Relaxed structures: Ir(111) on TiO2(101) (rutile structure)

The metal film is strained to fit the substrate, and the learned potential PET-MAD placed it. DFT then relaxed the substrate's upper half and the film's two nearest planes, with the rest of the film rigid.

The substrate's slab alone (64 O and 32 Ti atoms), relaxed in r2SCAN+rVV10:
96
Lattice="-5.4516 4.5833 0 -10.9033 -9.1667 0 0 0 28.4202" pbc="T T F"
O -9.826 -5.907 5.5
O -12.551 -5.552 5.5
O -7.1 -5.551 5.5
O -9.826 -1.323 5.5
O -4.374 -1.323 5.5
O -7.1 -0.968 5.5
O -1.648 -0.968 5.5
O -4.374 3.26 5.5
Ti -11.277 -6.633 6.308
Ti -14.002 -4.825 6.308
Ti -8.551 -4.825 6.308
Ti -11.277 -2.05 6.308
Ti -5.825 -2.05 6.308
Ti -8.551 -0.242 6.308
Ti -3.099 -0.242 6.308
Ti -5.825 2.534 6.308
O -10.203 -8.261 6.947
O -10.203 -3.677 6.947
O -4.751 -3.677 6.947
O -12.928 -3.198 6.947
O -7.477 -3.198 6.947
O -4.751 0.906 6.947
O -7.477 1.386 6.947
O -2.025 1.386 6.947
O -11.411 -5.957 7.987
O -14.137 -5.501 7.987
O -8.685 -5.501 7.987
O -11.411 -1.374 7.987
O -5.959 -1.374 7.987
O -8.685 -0.917 7.987
O -3.234 -0.917 7.987
O -5.959 3.21 7.987
Ti -13.013 -7.032 8.649
Ti -15.739 -4.426 8.648
Ti -10.287 -4.426 8.648
Ti -13.013 -2.449 8.649
Ti -7.561 -2.449 8.649
Ti -10.287 0.157 8.648
Ti -4.836 0.157 8.648
Ti -7.561 2.135 8.649
O -11.8 -8.27 9.462
O -11.8 -3.686 9.462
O -6.348 -3.686 9.462
O -14.526 -3.189 9.462
O -9.074 -3.189 9.462
O -6.348 0.897 9.462
O -9.074 1.395 9.462
O -3.622 1.395 9.462
O -12.991 -5.986 10.417
O -7.539 -5.986 10.417
O -10.265 -5.472 10.417
O -7.539 -1.403 10.417
O -2.087 -1.403 10.417
O -10.265 -0.889 10.417
O -4.813 -0.889 10.417
O -4.813 3.695 10.417
Ti -9.06 -6.717 11.237
Ti -11.786 -4.74 11.237
Ti -6.335 -4.74 11.237
Ti -9.06 -2.134 11.237
Ti -3.609 -2.134 11.237
Ti -6.335 -0.157 11.237
Ti -0.883 -0.157 11.237
Ti -3.609 2.449 11.237
O -10.66 -7.791 11.9
O -13.385 -3.667 11.9
O -7.934 -3.667 11.9
O -10.66 -3.208 11.9
O -5.208 -3.208 11.9
O -7.934 0.917 11.9
O -2.482 0.917 11.9
O -5.208 1.375 11.9
O -14.595 -5.969 12.939
O -9.143 -5.969 12.939
O -11.869 -5.489 12.939
O -9.143 -1.385 12.939
O -3.691 -1.385 12.939
O -11.869 -0.906 12.939
O -6.417 -0.906 12.939
O -6.417 3.677 12.939
Ti -10.793 -7.117 13.58
Ti -13.519 -4.341 13.58
Ti -8.067 -4.341 13.58
Ti -10.793 -2.533 13.58
Ti -5.341 -2.533 13.58
Ti -8.067 0.242 13.58
Ti -2.616 0.242 13.58
Ti -5.341 2.05 13.58
O -12.245 -7.843 14.387
O -14.971 -3.615 14.387
O -9.519 -3.615 14.387
O -12.245 -3.26 14.387
O -6.793 -3.26 14.387
O -9.519 0.968 14.387
O -4.068 0.968 14.387
O -6.793 1.324 14.387

The strained film alone (60 Ir atoms), relaxed in r2SCAN+rVV10:
60
Lattice="-5.4516 4.5833 0 -10.9033 -9.1667 0 0 0 28.4202" pbc="T T F"
Ir -10.882 -8.872 16.792
Ir -8.701 -7.038 16.792
Ir -11.246 -6.122 16.792
Ir -13.79 -5.205 16.792
Ir -6.521 -5.205 16.792
Ir -9.065 -4.288 16.792
Ir -11.609 -3.372 16.792
Ir -4.34 -3.372 16.792
Ir -6.884 -2.455 16.792
Ir -9.428 -1.538 16.792
Ir -2.16 -1.538 16.792
Ir -4.704 -0.622 16.792
Ir -7.248 0.295 16.792
Ir -2.523 1.212 16.792
Ir -5.067 2.128 16.792
Ir -11.86 -7.617 18.933
Ir -9.679 -5.784 18.933
Ir -12.223 -4.867 18.933
Ir -14.767 -3.951 18.933
Ir -7.498 -3.951 18.933
Ir -10.042 -3.034 18.933
Ir -12.586 -2.117 18.933
Ir -5.318 -2.117 18.933
Ir -7.862 -1.201 18.933
Ir -10.406 -0.284 18.933
Ir -3.137 -0.284 18.933
Ir -5.681 0.633 18.933
Ir -8.225 1.549 18.933
Ir -3.5 2.466 18.933
Ir -6.045 3.383 18.933
Ir -10.293 -7.286 21.088
Ir -12.837 -6.369 21.088
Ir -8.112 -5.452 21.088
Ir -10.656 -4.536 21.088
Ir -13.2 -3.619 21.088
Ir -5.931 -3.619 21.088
Ir -8.475 -2.702 21.088
Ir -11.02 -1.786 21.088
Ir -3.751 -1.786 21.088
Ir -6.295 -0.869 21.088
Ir -8.839 0.048 21.088
Ir -1.57 0.048 21.088
Ir -4.114 0.964 21.088
Ir -6.658 1.881 21.088
Ir -4.478 3.714 21.088
Ir -10.898 -8.814 23.301
Ir -8.718 -6.98 23.301
Ir -11.262 -6.064 23.301
Ir -13.806 -5.147 23.301
Ir -6.537 -5.147 23.301
Ir -9.081 -4.23 23.301
Ir -11.625 -3.314 23.301
Ir -4.356 -3.314 23.301
Ir -6.9 -2.397 23.301
Ir -9.445 -1.48 23.301
Ir -2.176 -1.48 23.301
Ir -4.72 -0.564 23.301
Ir -7.264 0.353 23.301
Ir -2.539 1.27 23.301
Ir -5.083 2.186 23.301
